Relaxed structures: amorphous Ge32Pb31Te37 oxide

A learned potential made each cell by melting and quenching, and DFT then relaxed it at 0 K.

A cell of the glass, with its volume free (Ge12O64Pb12Te14), relaxed in r2SCAN+rVV10:
102
Lattice="11.9804 0 0 0 11.9804 0 0 0 11.9804" pbc="T T T"
O 2.557 3.141 0.002
Ge 4.272 7.022 0
O 4.114 5.299 0.092
O 7.458 0.722 0.245
O 0.323 9.702 0.202
O 9.759 11.123 0.329
O 6.103 7.034 0.353
Te 10.518 9.233 0.469
Ge 10.116 5.886 0.566
O 8.585 6.764 0.554
O 11.319 7.154 0.564
O 0.458 0.802 0.75
O 4.884 10.813 0.695
Pb 1.937 11.082 1.149
O 3.846 8.203 1.305
Te 3.295 4.148 1.499
Te 0.402 2.448 1.623
O 1.724 5.125 1.597
Pb 1.368 7.361 1.647
O 7.303 4.684 1.842
O 10.406 4.803 1.928
Ge 4.824 9.548 1.869
Pb 5.78 0.91 2.015
Te 6.987 6.585 1.998
O 6.372 8.946 2.447
O 2.133 2.493 2.451
Pb 9.394 0.67 2.562
O 7.51 2.153 2.841
O 5.147 6.088 2.765
O 7.454 11.437 3.127
O 1.385 10.041 3.239
O 11.725 1.818 3.26
O 4.105 10.271 3.292
Ge 7.367 3.789 3.426
O 8.831 8.808 3.399
Ge 7.378 9.806 3.652
Te 10.245 5.299 3.87
O 5.633 3.632 4.054
O 9.123 3.761 4.061
Te 10.585 9.206 4.118
O 10.405 11.039 4.074
O 3.099 4.81 4.168
O 3.125 7.819 4.276
O 11.77 4.5 4.467
Te 4.838 5.34 4.539
O 7.273 5.485 4.503
Te 2.665 9.689 4.547
Pb 1.446 2.562 4.771
Te 1.543 6.82 5.198
O 6.817 9.369 5.243
O 2.928 0.558 5.422
O 1.109 8.668 5.52
O 10.153 9.007 5.906
O 9.586 5.785 6.035
Ge 7.843 5.542 6.194
O 11.833 1.273 6.276
O 5.569 11.655 6.377
Te 11.909 11.434 6.594
Pb 10.156 2.957 6.718
O 2.661 6.43 6.69
O 0.191 6.597 6.787
Ge 6.422 10.133 6.779
O 7.793 3.904 6.894
Te 3.671 11.791 6.94
O 8.66 1.247 7.143
O 5.065 4.089 7.116
Te 6.292 2.649 7.22
O 7.208 6.779 7.203
Pb 10.122 7.466 7.548
O 5.337 9.137 7.686
O 7.874 10.444 7.748
O 1.373 11.447 7.793
O 4.032 1.427 7.854
Pb 5.051 6.928 7.946
O 10.618 11.318 8.026
Te 2.831 3.212 8.089
Ge 8.893 11.846 8.129
Ge 1.346 6.448 8.153
O 2.018 7.989 8.722
O 10.86 3.681 8.816
O 1.909 4.901 8.814
O 6.592 2.451 9.029
O 1.541 2.29 9.077
O 11.876 6.294 9.351
O 3.989 3.426 9.575
O 8.707 0.229 9.844
Pb 1.052 0.247 9.987
Te 11.847 4.523 10.1
Ge 2.642 8.422 10.286
O 4.436 7.922 10.407
Pb 4.859 10.958 10.421
Pb 7.834 7.975 10.501
O 2.673 10.124 10.537
O 9.946 8.841 10.721
O 3.276 0.698 10.76
Ge 3.795 2.35 10.972
Pb 7.342 2.82 11.125
O 10.167 4.931 11.075
O 7.272 9.987 11.197
Ge 8.278 11.402 11.366
O 2.297 7.229 11.539
O 5.268 2.408 11.911

A cell of the glass, with its volume free (Ge12O63Pb11Te14), relaxed in r2SCAN+rVV10:
100
Lattice="11.8055 0 0 0 11.8055 0 0 0 11.8055" pbc="T T T"
O 10.081 3.55 0.076
O 2.932 6.788 0.146
Pb 3.468 0.402 0.229
O 5.802 7.475 0.3
O 1.021 4.125 0.643
O 7.972 1.168 0.695
O 3.836 9.64 0.711
O 8.425 8.348 0.829
Pb 7.991 3.507 0.865
O 1.397 0.683 1.036
O 4.838 4.833 1.046
Ge 4.454 6.517 0.998
Ge 11.206 3.87 1.347
O 6.994 10.175 2.064
O 10.657 5.315 2.159
O 11.437 2.398 2.343
Ge 3.567 9.004 2.292
O 3.857 7.262 2.51
Ge 7.956 8.694 2.517
Ge 1.128 1.495 2.577
O 1.902 9.43 2.742
O 8.906 2.83 2.799
Te 9.335 1.019 2.983
O 7.073 4.863 3.147
O 6.638 7.661 3.093
O 2.411 2.427 3.25
Te 5.925 11.343 3.164
Pb 2.339 4.779 3.333
O 8.933 6.873 3.342
O 4.619 9.746 3.495
O 0.577 0.157 3.608
O 7.522 0.735 3.565
Te 5.805 3.459 3.595
O 9.086 9.595 3.584
Ge 10.375 5.768 3.89
O 4.435 4.579 4.136
Ge 1.432 10.493 4.073
O 11.57 7.1 4.162
O 4.741 1.355 4.325
Te 7.354 6.416 4.448
O 11.414 4.368 4.451
O 9.905 1.087 4.78
O 6.316 10.842 4.946
O 0.284 9.628 5.045
O 2.817 11.022 5.019
O 9.197 5.566 5.338
Te 1.196 7.574 5.304
O 6.467 3.258 5.376
Te 9.422 8.938 5.426
Te 3.335 1.35 5.536
O 7.679 8.218 5.519
O 1.891 5.797 5.565
Te 10.703 3.307 5.885
Pb 4.586 9.761 5.939
O 0.475 2.311 5.974
Pb 7.677 0.607 6.173
O 9.196 10.578 6.3
Pb 11.418 0.108 6.477
O 3.911 2.982 6.468
O 4.389 0.236 6.788
Ge 5.55 3.71 6.921
O 0.198 7.626 6.914
O 6.82 5.028 7.227
O 11.231 4.524 7.253
Pb 1.81 4.429 7.496
Pb 9.152 5.563 7.787
O 9.11 7.935 7.779
O 10.333 1.602 7.941
O 4.499 4.958 7.896
O 6.05 2.403 8.049
O 1.981 9.522 7.951
Te 5.696 6.411 8.329
O 6.613 11.548 8.286
Ge 0.871 8.189 8.521
Te 5.129 0.769 8.67
O 1.372 6.51 8.956
O 11.286 9.016 9.237
O 4.196 7.155 9.396
Te 9.337 8.794 9.402
Ge 2.711 9.957 9.55
O 4.4 10.303 9.494
Te 10.464 2.52 9.603
O 0.75 2.83 9.744
O 6.546 5.698 9.87
O 8.371 2.27 9.965
O 7.298 8.251 10.127
O 2.8 4.809 10.223
Ge 2.697 6.691 10.211
O 1.952 8.489 10.244
O 9.536 7.182 10.418
O 1.972 11.327 10.392
O 10.605 0.916 10.607
O 6.028 1.044 10.598
Te 7.905 0.619 10.717
Pb 5.026 3.801 10.793
Ge 1.785 3.524 10.966
O 3.145 2.494 11.324
Te 7.717 6.93 11.443
Pb 5.812 9.759 11.361
Pb 0.05 11.093 11.564

A cell of the glass, with its volume free (Ge12O64Pb12Te14), relaxed in r2SCAN+rVV10:
102
Lattice="11.8878 0 0 0 11.8878 0 0 0 11.8878" pbc="T T T"
O 8.485 0.057 0.031
O 9.632 4.169 0.086
O 0.942 6.059 0.123
O 1.325 11.818 0.243
Te 8.667 5.786 0.303
O 5.841 0.664 0.491
O 3.889 5.83 0.811
Ge 2.423 6.724 0.843
Pb 11.78 4.223 1.336
Pb 3.676 10.105 1.28
O 10.881 10.969 1.256
O 3.408 2.97 1.421
O 6.264 9.863 1.441
O 0.137 1.712 1.478
O 7.79 2.378 1.668
Pb 5.366 4.297 1.666
O 8.58 8.243 1.946
O 1.372 9.627 2.034
Te 0.632 11.804 2.046
Te 6.765 0.796 2.123
O 9.562 5.706 2.228
O 2.882 0.167 2.37
O 1.947 6.868 2.563
O 11.366 7.891 2.626
Ge 7.134 8.982 2.632
Ge 3.6 1.762 2.655
O 5.406 1.949 2.812
Ge 9.742 7.302 2.914
O 6.047 7.759 3.324
Te 1.291 8.382 3.485
O 3.421 8.963 3.494
Pb 8.913 3.151 3.756
O 4.498 4.607 3.763
O 7.831 9.979 3.943
O 5.527 11.528 3.956
Pb 2.071 4.29 4.069
O 2.868 2.099 4.214
O 7.12 4.325 4.152
Ge 4.737 8.252 4.422
O 9.15 7.279 4.566
O 8.175 1.018 4.884
Te 6.741 10.944 5.202
Te 5.601 4.554 5.263
O 1.49 6.428 5.271
O 11.101 9.207 5.296
O 0.234 3.455 5.392
Pb 2.959 0.183 5.483
O 4.382 7.02 5.579
O 5.527 9.407 5.556
O 5.543 2.647 5.669
Ge 9.775 8.193 5.911
O 3.285 4.513 6.085
O 0.678 11.518 6.118
O 9.634 2.821 6.334
Ge 8.802 1.266 6.521
Ge 0.114 9.979 6.6
O 8.608 9.28 6.695
Te 2.574 6.121 6.753
Te 11.241 3.902 6.914
O 4.994 0.357 7.063
O 10.507 7.142 7.086
O 1.466 8.919 7.161
O 2.361 1.578 7.285
Ge 5.758 1.94 7.261
O 9.719 11.868 7.257
O 8.062 6.097 7.546
Pb 6.095 7.866 7.465
O 7.446 1.573 7.645
O 1.136 5.091 7.779
O 11.03 9.786 8.089
Te 0.95 0.932 8.246
O 11.73 2.548 8.19
O 3.061 10.734 8.264
O 5.198 2.957 8.548
O 6.021 9.971 8.48
Te 9.206 10.174 8.456
Ge 4.763 11.155 8.501
Te 9.459 6.537 8.678
O 5.455 5.723 8.77
O 3.617 8.133 8.843
Te 2.069 9.113 8.997
Te 6.731 4.432 9.123
O 8.855 8.288 9.15
O 0.862 7.398 9.547
Te 1.04 5.493 9.871
O 4.983 0.201 9.956
O 1.716 1.377 9.972
O 2.875 5.416 10.004
O 8.028 5.729 10.163
O 10.221 10.178 10.486
Pb 4.116 2.275 10.644
Pb 4.604 6.901 10.64
O 10.882 1.07 10.911
O 6.187 3.876 10.866
Pb 6.659 10.714 11.147
Pb 8.305 2.374 11.276
O 0.776 3.326 11.413
Ge 0.638 1.581 11.479
O 10.012 6.885 11.572
Ge 10.146 11.497 11.62
Pb 11.628 8.484 11.757
O 2.739 8.209 11.862

A cell of the glass, with its volume free (Ge12O64Pb12Te14), relaxed in r2SCAN+rVV10:
102
Lattice="11.8925 0 0 0 11.8925 0 0 0 11.8925" pbc="T T T"
O 6.754 6.86 0.234
O 0.507 11.243 0.186
O 0.036 3.078 0.321
O 9.409 7.529 0.295
Te 7.466 8.59 0.257
O 8.434 2.013 0.351
O 9.184 4.543 0.513
O 2.972 8.943 0.452
Ge 10.929 4.522 0.553
Ge 4.254 9.983 1.038
O 3.958 11.66 1.222
Te 7.793 3.398 1.364
Pb 1.853 0.599 1.645
O 6.129 1.902 1.619
Pb 1.374 8.36 1.991
O 11.464 5.092 2.129
O 7.48 8.559 2.136
Pb 2.188 4.336 2.31
O 10.554 9.03 2.551
O 4.733 9.318 2.648
O 9.62 2.92 2.779
O 2.991 6.743 2.824
Pb 9.588 6.99 2.86
Pb 5.837 7.107 3.015
Te 5.059 1.478 3.098
O 1.977 10.45 3.087
O 4.217 3.338 3.238
O 0.585 2.806 3.439
O 6.345 11.669 3.477
O 10.048 11.825 3.484
Te 10.928 3.749 3.838
Ge 10.207 10.102 3.846
Ge 5.423 10.29 3.978
O 7.772 6.886 4.424
O 2.33 0.866 4.526
O 6.195 2.299 4.489
O 1.689 5 4.537
Ge 2.518 6.529 4.511
O 1.45 7.966 4.65
O 8.701 9.765 4.701
Te 9.057 0.974 4.784
O 6.099 8.906 4.817
Te 2.203 10.94 4.904
Te 5.363 4.023 4.973
O 11.543 10.007 5.005
O 4.114 10.761 5.056
O 10.494 2.195 5.188
O 10.563 7.289 5.224
Ge 7.754 8.404 5.258
O 3.98 6.471 5.517
Ge 11.874 8.364 5.577
Pb 1.866 2.685 5.831
O 4.029 3.395 6.074
O 9.557 0.036 6.309
O 6.591 4.396 6.482
O 7.986 8.337 6.983
O 2.503 7.718 7.075
O 8.007 2.101 7.234
O 9.62 4.095 7.235
O 0.914 0.597 7.324
O 5.455 7.62 7.334
O 0.129 8.605 7.315
Ge 7.893 3.962 7.586
Pb 10.336 6.294 7.554
Te 3.927 6.532 7.565
O 6.724 11.263 7.594
Pb 10.448 1.828 7.684
O 2.4 10.225 7.956
O 8.09 6.002 8.076
Pb 8.889 10.182 8.25
Ge 7.073 0.971 8.252
O 5.594 1.927 8.345
Ge 6.968 7.364 8.299
Te 1.606 8.469 8.631
O 3.048 1.426 8.673
O 0.94 6.481 8.859
Pb 5.186 10.167 8.93
Te 1.591 11.834 8.901
O 7.491 3.745 9.328
O 3.51 7.655 9.283
O 7.06 8.772 9.37
O 11.46 10.965 9.42
O 9.895 8.012 9.465
O 8.078 0.523 9.636
O 6.029 6.156 9.566
O 1.481 4.008 9.831
Te 4.403 2.033 9.851
O 0.213 1.479 9.998
Ge 1.015 5.627 10.374
O 5.111 0.414 10.487
Te 7.512 5.308 10.494
Ge 1.162 2.647 10.898
O 11.229 5.542 11.013
Te 10.692 8.341 11.086
Te 10.944 11.791 11.06
Pb 4.077 6.998 11.449
O 9.908 10.09 11.373
O 2.624 1.965 11.519
O 1.922 6.213 11.711
Pb 7.14 0.223 11.779
O 6.617 4.17 11.78
O 5.566 9.454 11.851

A cell of the glass, with its volume free (Ge12O63Pb11Te14), relaxed in r2SCAN+rVV10:
100
Lattice="11.7687 0 0 0 11.7687 0 0 0 11.7687" pbc="T T T"
Pb 8.795 8.379 0.147
O 3.7 8.943 0.067
O 10.544 0.82 0.207
O 2.137 11.599 0.18
Ge 8.946 0.186 0.259
O 0.741 2.743 0.288
Pb 2.939 3.883 0.454
Te 7.243 5.072 0.534
Ge 11.073 3.692 0.564
Te 0.617 6.902 0.876
Ge 2.819 10.2 0.932
O 7.95 1.47 1.038
O 6.297 8.83 1.116
O 0.1 5.121 1.228
Te 4.872 7.456 1.199
O 8.321 10.589 1.238
O 8.929 6.021 1.402
Pb 0.607 0.788 1.591
Te 6.193 10.731 1.58
O 1.495 9.401 1.846
O 6.151 5.95 1.866
O 10.965 7.613 1.94
O 10.159 3.164 1.971
O 4.138 10.608 2.107
O 3.442 2.264 2.279
Ge 8.542 2.495 2.325
O 7.296 3.722 2.377
O 1.696 6.492 2.604
Ge 9.669 6.544 2.917
O 4.49 7.836 2.948
O 11.252 10.879 3.153
O 6.552 10.533 3.368
Te 0.558 9.407 3.544
O 9.103 8.218 3.553
O 8.876 1.768 3.859
O 10.916 5.711 3.927
Te 3.109 1.809 4.029
Pb 6.19 4.774 4.01
Ge 0.893 5.947 4.045
O 8.224 5.972 4.014
Pb 9.165 11.072 4.24
O 4.45 0.573 4.43
Pb 4.341 9.89 4.39
O 1.94 10.359 4.416
Pb 10.919 2.552 4.686
O 1.568 4.481 4.811
Te 7.689 7.758 4.773
O 4.137 3.208 4.888
O 1.358 7.237 5.185
O 8.189 9.406 5.797
O 10.937 9.429 5.866
O 10.386 0.698 5.993
O 7.015 3.624 6.01
O 9.907 3.753 6.191
Te 2.993 4.486 6.238
Pb 5.95 1.363 6.252
O 8.642 7.043 6.29
O 2.335 2.784 6.75
Pb 1.458 10.851 6.779
Ge 0.89 7.311 6.878
Te 9.693 8.608 7.017
O 3.953 11.001 7.048
Te 8.401 3.92 7.237
O 10.979 7.119 7.237
O 1.632 5.754 7.42
Ge 9.791 0.943 7.594
O 1.679 8.636 7.69
O 8.37 2.021 7.771
O 4.76 1.939 8.13
O 9.217 11.131 8.133
O 6.454 11.272 8.266
O 3.275 4.368 8.39
Ge 3.077 2.499 8.541
O 11.044 1.699 8.584
O 2.215 0.829 8.686
Te 4.601 10.937 8.787
O 11.485 5.039 8.923
O 4.808 9.104 8.925
O 6.376 4.192 9.104
Ge 1.476 4.827 9.1
Pb 6.828 6.923 9.076
O 0.224 11.017 9.052
Ge 7.875 10.746 9.228
O 1.432 3.02 9.336
O 8.915 6.291 9.413
Pb 3.037 7.786 9.75
O 7.857 9.095 9.708
Te 0.638 1.094 9.789
Te 11.491 9.307 9.826
Ge 10.343 5.639 10.079
Te 5.759 2.806 10.155
O 3.81 2.659 10.331
O 8.002 0.143 10.528
O 1.955 5.577 10.601
O 1.346 9.029 10.676
O 9.999 4.152 11.034
O 11.019 6.973 11.055
O 10.473 9.957 11.22
O 6.68 6.663 11.296
O 5.529 3.988 11.724

A cell of the glass, with its volume free (Ge12O64Pb12Te14), relaxed in r2SCAN+rVV10:
102
Lattice="11.8416 0 0 0 11.8416 0 0 0 11.8416" pbc="T T T"
Ge 3.682 5.1 0.074
Pb 4.925 1.903 0.177
Ge 10.395 2.866 0.17
O 2.938 3.336 0.239
O 11.741 3.963 0.574
O 10.162 1.221 0.662
O 5.273 4.504 0.68
Pb 3.579 8.923 0.728
O 8.98 3.589 0.954
O 0.812 7.612 0.992
O 2.148 5.377 1.135
Ge 6.706 10.246 1.087
O 1.082 1.698 1.259
Ge 1.48 3.474 1.266
O 5.777 8.789 1.472
O 8.397 10.642 1.531
Pb 8.116 1.594 1.721
Te 11.449 9.295 1.728
O 3.679 1.019 1.949
Pb 9.345 5.76 1.887
O 10.059 8.14 1.987
Te 1.966 0.23 2.092
O 6.973 6.068 2.13
Ge 5.883 4.718 2.339
Te 1.584 6.77 2.55
O 3.188 7.663 2.606
O 6.223 11.295 2.604
O 6.468 3.199 2.961
O 1.245 3.713 3.046
O 3.455 10.485 3.008
O 10.731 10.597 3.054
O 4.394 5.216 3.184
O 0.736 8.741 3.211
Ge 8.965 10.668 3.202
Te 11.326 3.132 3.773
Te 4.787 11.573 3.765
O 1.632 0.633 3.884
O 8.712 0.368 4.021
O 10.688 4.883 3.968
O 8.336 9.34 4.137
Pb 6.011 7.729 4.253
O 8.765 6.83 4.519
O 9.227 2.705 4.914
O 7.345 4.824 4.894
Ge 4.076 4.962 4.905
Te 10.003 8.32 4.997
Pb 1.831 9.612 5.036
O 5.26 10.179 4.968
Te 6.687 3.066 5.206
O 4.744 3.335 5.211
O 2.403 4.675 5.32
O 0.127 2.829 5.508
O 2.05 7.318 5.481
Pb 2.305 2.094 5.685
Te 9.199 5.438 5.81
O 4.942 6.185 5.75
Te 9.453 1.096 5.857
O 10.677 6.81 6.128
O 11.703 9.453 6.312
O 9.066 8.9 6.544
O 7.803 0.85 6.649
Te 1.381 6.009 6.61
O 6.1 8.385 6.567
Te 6.844 10.111 6.564
O 6.628 3.615 7.101
O 8.17 6.472 7.135
O 2.896 0.054 7.635
O 9.526 2.524 7.629
O 5.57 10.97 7.657
O 2.872 5.518 7.789
Pb 5.937 5.844 7.826
Ge 11.802 8.798 7.917
Pb 3.735 9.731 7.932
O 1.082 7.446 8.074
Ge 8.704 8.021 8.138
O 11.615 0.88 8.403
O 2.603 2.726 8.381
O 7.615 9.46 8.444
Te 11.047 3.227 8.519
O 10.209 5.009 8.627
Pb 7.388 2.284 8.744
O 10.365 8.307 8.816
Ge 3.072 1.095 9.003
O 0.734 10.04 9.004
Ge 2.565 4.352 9.112
O 8.16 7.05 9.55
O 7.558 4.354 9.732
O 0.97 4.539 9.77
Ge 8.887 5.435 9.825
O 4.548 1.18 9.881
O 4.881 9.594 9.947
Te 0.129 11.664 9.855
Te 6.438 10.634 10.018
O 3.908 4.752 10.145
O 10.319 2.735 10.203
O 1.859 0.49 10.256
Pb 0.067 6.504 10.588
O 9.86 5.734 11.25
O 7.322 9.47 11.266
O 4.131 6.841 11.803
Pb 6.46 7.053 11.781
O 5.884 11.422 11.835
